Relaxed structures: Zr5TaRu8Ga2

In Zr5TaRu8Ga2, a fraction x of the Ga atoms was replaced by Al. Every composition used one cell of 16 atoms with 2 of these sites, and the atoms and the lattice relaxed.

Zr5TaRu8AlGa (P2/m), relaxed in PBEsol:
{"group": "P2/m", "cell": {"a": 7.752, "b": 4.472, "c": 7.754, "beta": 109.48}, "sites": [["Al", "1f", 0, 0.5, 0.5], ["Ga", "1g", 0.5, 0, 0.5], ["Ru", "2m", 0.1199, 0, 0.366], ["Ru", "2m", 0.3682, 0, 0.1215], ["Ru", "2n", 0.1207, 0.5, 0.8777], ["Ru", "2n", 0.374, 0.5, 0.629], ["Ta", "1a", 0, 0, 0], ["Zr", "1e", 0.5, 0.5, 0], ["Zr", "2m", 0.2453, 0, 0.7355], ["Zr", "2n", 0.255, 0.5, 0.2641]]}

Zr5TaRu8AlGa (P2/m), relaxed in HSE06:
{"group": "P2/m", "cell": {"a": 7.775, "b": 4.483, "c": 7.781, "beta": 109.47}, "sites": [["Al", "1f", 0, 0.5, 0.5], ["Ga", "1g", 0.5, 0, 0.5], ["Ru", "2m", 0.1197, 0, 0.3657], ["Ru", "2m", 0.368, 0, 0.1212], ["Ru", "2n", 0.1207, 0.5, 0.8782], ["Ru", "2n", 0.3739, 0.5, 0.629], ["Ta", "1a", 0, 0, 0], ["Zr", "1e", 0.5, 0.5, 0], ["Zr", "2m", 0.245, 0, 0.7349], ["Zr", "2n", 0.2552, 0.5, 0.2647]]}

Zr5TaRu8Al2 (P2/m), relaxed in PBEsol:
{"group": "P2/m", "cell": {"a": 7.754, "b": 4.473, "c": 7.757, "beta": 109.49}, "sites": [["Al", "1f", 0, 0.5, 0.5], ["Al", "1g", 0.5, 0, 0.5], ["Ru", "2m", 0.1214, 0, 0.3669], ["Ru", "2m", 0.3689, 0, 0.1227], ["Ru", "2n", 0.121, 0.5, 0.8776], ["Ru", "2n", 0.3749, 0.5, 0.6276], ["Ta", "1a", 0, 0, 0], ["Zr", "1e", 0.5, 0.5, 0], ["Zr", "2m", 0.2447, 0, 0.7359], ["Zr", "2n", 0.254, 0.5, 0.263]]}

Zr5TaRu8Al2 (P2/m), relaxed in HSE06:
{"group": "P2/m", "cell": {"a": 7.775, "b": 4.482, "c": 7.781, "beta": 109.48}, "sites": [["Al", "1f", 0, 0.5, 0.5], ["Al", "1g", 0.5, 0, 0.5], ["Ru", "2m", 0.1213, 0, 0.3666], ["Ru", "2m", 0.3688, 0, 0.1226], ["Ru", "2n", 0.121, 0.5, 0.8781], ["Ru", "2n", 0.3749, 0.5, 0.6276], ["Ta", "1a", 0, 0, 0], ["Zr", "1e", 0.5, 0.5, 0], ["Zr", "2m", 0.2445, 0, 0.7351], ["Zr", "2n", 0.2544, 0.5, 0.2637]]}
